Relaxed surfaces of LuYO3 (P63/mmc)

Miller indices refer to the conventional cell with roughly a = 3.7 Å, c = 12.8 Å. A slab's termination, or an adsorbate's site, needn't be the most stable one. Unless it was free, the lattice is the bulk crystal's, which may come from another functional.

A (10-10) slab (6 Lu, 18 O and 6 Y atoms), relaxed in r2SCAN:
30
Lattice="3.6477 0 0 0 12.6936 0 0 0 23.7239" pbc="T T F"
O 0 7.401 7.774
O 0 11.639 7.774
Lu 0 9.52 7.865
O 1.824 3.173 8.488
Y 1.824 6.426 8.813
Y 1.824 12.615 8.813
O 1.824 9.52 8.889
Lu 0 3.173 9.452
O 0 0.956 9.765
O 0 5.391 9.765
O 1.824 7.347 10.833
O 1.824 11.693 10.833
Lu 1.824 9.52 11.041
O 0 3.173 11.675
Y 0 0 11.862
Y 0 6.347 11.862
O 0 9.52 12.049
Lu 1.824 3.173 12.683
O 1.824 1 12.891
O 1.824 5.347 12.891
O 0 7.303 13.959
O 0 11.738 13.959
Lu 0 9.52 14.272
O 1.824 3.173 14.835
Y 1.824 0.079 14.911
Y 1.824 6.268 14.911
O 1.824 9.52 15.236
O 0 1.054 15.949
Lu 0 3.173 15.859
O 0 5.292 15.949

A (10-10) slab with F added as an adsorbate (1 F, 12 Lu, 36 O and 12 Y atoms, net moment 1 μB), relaxed in r2SCAN with the first 34 atoms held:
61
Lattice="7.2953 0 0 0 12.6936 0 0 0 23.7239" pbc="T T F"
O 0 7.401 6.524
O 3.648 7.401 6.524
O 0 11.639 6.524
O 3.648 11.639 6.524
Lu 0 9.52 6.615
Lu 3.648 9.52 6.615
O 1.824 3.173 7.238
O 5.471 3.173 7.238
Y 1.824 6.426 7.563
Y 5.471 6.426 7.563
O 1.824 9.52 7.639
O 5.471 9.52 7.639
Y 1.824 12.615 7.563
Y 5.471 12.615 7.563
Lu 0 3.173 8.202
Lu 3.648 3.173 8.202
O 0 0.956 8.515
O 3.648 0.956 8.515
O 0 5.391 8.515
O 3.648 5.391 8.515
O 1.824 7.347 9.583
O 5.471 7.347 9.583
O 1.824 11.693 9.583
O 5.471 11.693 9.583
Lu 1.824 9.52 9.791
Lu 5.471 9.52 9.791
O 0 3.173 10.425
O 3.648 3.173 10.425
Y 0 0 10.612
Y 3.648 0 10.612
Y 0 6.347 10.612
Y 3.648 6.347 10.612
O 0 9.52 10.799
O 3.648 9.52 10.799
Lu 1.824 3.095 11.436
O 5.472 1.081 11.498
Lu 5.472 3.243 11.541
O 1.824 5.277 11.47
O 1.824 0.911 11.677
O 5.472 5.426 11.686
O 0.206 7.319 12.69
O 3.442 7.319 12.69
O 3.855 11.707 12.687
O 7.089 11.707 12.687
Lu 3.653 9.512 13.002
Lu 7.291 9.511 13.002
O 1.824 3.446 13.532
Y 5.472 0.432 13.585
Y 1.824 5.932 13.554
O 5.472 2.873 13.72
Y 5.472 6.513 13.686
Y 1.825 12.472 13.674
O 5.472 8.878 13.88
O 1.824 10.127 13.87
O 0.135 1.028 14.582
O 3.514 1.028 14.582
O 3.769 5.259 14.569
O 7.175 5.259 14.569
Lu 0.142 3.149 14.79
Lu 3.507 3.15 14.79
F 1.825 3.196 16.202

A (10-10) slab (12 Lu, 36 O and 12 Y atoms), relaxed in r2SCAN with the first 34 atoms held:
60
Lattice="7.2953 0 0 0 12.6936 0 0 0 23.7239" pbc="T T F"
O 0 7.401 6.524
O 3.648 7.401 6.524
O 0 11.639 6.524
O 3.648 11.639 6.524
Lu 0 9.52 6.615
Lu 3.648 9.52 6.615
O 1.824 3.173 7.238
O 5.471 3.173 7.238
Y 1.824 6.426 7.563
Y 5.471 6.426 7.563
O 1.824 9.52 7.639
O 5.471 9.52 7.639
Y 1.824 12.615 7.563
Y 5.471 12.615 7.563
Lu 0 3.173 8.202
Lu 3.648 3.173 8.202
O 0 0.956 8.515
O 3.648 0.956 8.515
O 0 5.391 8.515
O 3.648 5.391 8.515
O 1.824 7.347 9.583
O 5.471 7.347 9.583
O 1.824 11.693 9.583
O 5.471 11.693 9.583
Lu 1.824 9.52 9.791
Lu 5.471 9.52 9.791
O 0 3.173 10.425
O 3.648 3.173 10.425
Y 0 0 10.612
Y 3.648 0 10.612
Y 0 6.347 10.612
Y 3.648 6.347 10.612
O 0 9.52 10.799
O 3.648 9.52 10.799
Lu 1.824 3.11 11.429
Lu 5.472 3.237 11.429
O 5.472 1.07 11.514
O 1.824 5.277 11.514
O 1.824 0.933 11.709
O 5.472 5.414 11.71
O 0.195 7.321 12.705
O 3.453 7.321 12.705
O 3.842 11.721 12.705
O 7.102 11.721 12.705
Lu 0.001 9.521 13
Lu 3.648 9.521 13
Y 5.472 0.362 13.591
O 5.472 2.901 13.578
O 1.824 3.445 13.578
Y 1.824 5.986 13.591
Y 5.472 6.548 13.709
Y 1.825 12.492 13.71
O 5.472 8.905 13.885
O 1.824 10.139 13.886
Lu 0.001 3.173 14.599
Lu 3.648 3.173 14.599
O 0.109 1.06 14.683
O 3.54 1.06 14.683
O 3.757 5.287 14.68
O 7.186 5.286 14.68

A (10-10) slab with F added as an adsorbate (1 F, 12 Lu, 36 O and 12 Y atoms, net moment 1 μB), relaxed in HSE06+D4 with the first 34 atoms held:
61
Lattice="7.2953 0 0 0 12.6936 0 0 0 23.7239" pbc="T T F"
O 0 7.401 6.524
O 3.648 7.401 6.524
O 0 11.639 6.524
O 3.648 11.639 6.524
Lu 0 9.52 6.615
Lu 3.648 9.52 6.615
O 1.824 3.173 7.238
O 5.471 3.173 7.238
Y 1.824 6.426 7.563
Y 5.471 6.426 7.563
O 1.824 9.52 7.639
O 5.471 9.52 7.639
Y 1.824 12.615 7.563
Y 5.471 12.615 7.563
Lu 0 3.173 8.202
Lu 3.648 3.173 8.202
O 0 0.956 8.515
O 3.648 0.956 8.515
O 0 5.391 8.515
O 3.648 5.391 8.515
O 1.824 7.347 9.583
O 5.471 7.347 9.583
O 1.824 11.693 9.583
O 5.471 11.693 9.583
Lu 1.824 9.52 9.791
Lu 5.471 9.52 9.791
O 0 3.173 10.425
O 3.648 3.173 10.425
Y 0 0 10.612
Y 3.648 0 10.612
Y 0 6.347 10.612
Y 3.648 6.347 10.612
O 0 9.52 10.799
O 3.648 9.52 10.799
Lu 1.823 3.091 11.411
O 5.46 1.061 11.492
Lu 5.466 3.232 11.516
O 1.825 5.27 11.468
O 1.837 0.884 11.681
O 5.476 5.417 11.688
O 0.224 7.312 12.681
O 3.446 7.295 12.671
O 3.876 11.678 12.659
O 7.1 11.783 12.787
Lu 0.009 9.444 12.999
Lu 3.668 9.454 12.975
O 1.787 3.414 13.513
Y 1.838 5.924 13.529
Y 5.355 0.42 13.56
Y 1.942 12.397 13.642
O 5.454 2.799 13.716
Y 5.446 6.474 13.674
O 1.845 10.102 13.825
O 5.482 8.837 13.86
O 0.118 0.81 14.514
O 3.48 0.974 14.602
O 3.755 5.236 14.552
O 7.168 5.236 14.556
Lu 0.085 3.201 14.729
Lu 3.461 3.13 14.785
F 1.723 3.095 16.174

A (10-10) slab (12 Lu, 36 O and 12 Y atoms), relaxed in HSE06+D4 with the first 34 atoms held:
60
Lattice="7.2953 0 0 0 12.6936 0 0 0 23.7239" pbc="T T F"
O 0 7.401 6.524
O 3.648 7.401 6.524
O 0 11.639 6.524
O 3.648 11.639 6.524
Lu 0 9.52 6.615
Lu 3.648 9.52 6.615
O 1.824 3.173 7.238
O 5.471 3.173 7.238
Y 1.824 6.426 7.563
Y 5.471 6.426 7.563
O 1.824 9.52 7.639
O 5.471 9.52 7.639
Y 1.824 12.615 7.563
Y 5.471 12.615 7.563
Lu 0 3.173 8.202
Lu 3.648 3.173 8.202
O 0 0.956 8.515
O 3.648 0.956 8.515
O 0 5.391 8.515
O 3.648 5.391 8.515
O 1.824 7.347 9.583
O 5.471 7.347 9.583
O 1.824 11.693 9.583
O 5.471 11.693 9.583
Lu 1.824 9.52 9.791
Lu 5.471 9.52 9.791
O 0 3.173 10.425
O 3.648 3.173 10.425
Y 0 0 10.612
Y 3.648 0 10.612
Y 0 6.347 10.612
Y 3.648 6.347 10.612
O 0 9.52 10.799
O 3.648 9.52 10.799
Lu 1.824 3.108 11.418
Lu 5.472 3.239 11.418
O 5.472 1.068 11.499
O 1.824 5.279 11.5
O 1.824 0.927 11.694
O 5.472 5.42 11.695
O 0.199 7.315 12.687
O 3.45 7.315 12.687
O 3.846 11.726 12.687
O 7.098 11.726 12.687
Lu 0.001 9.521 12.988
Lu 3.648 9.521 12.988
Y 5.472 0.366 13.56
O 5.472 2.898 13.564
O 1.824 3.447 13.564
Y 1.824 5.982 13.56
Y 5.472 6.545 13.678
Y 1.825 12.495 13.68
O 5.472 8.885 13.861
O 1.824 10.159 13.862
O 0.108 1.059 14.646
O 3.541 1.059 14.646
Lu 0.001 3.173 14.583
Lu 3.648 3.173 14.583
O 3.757 5.287 14.643
O 7.187 5.287 14.643
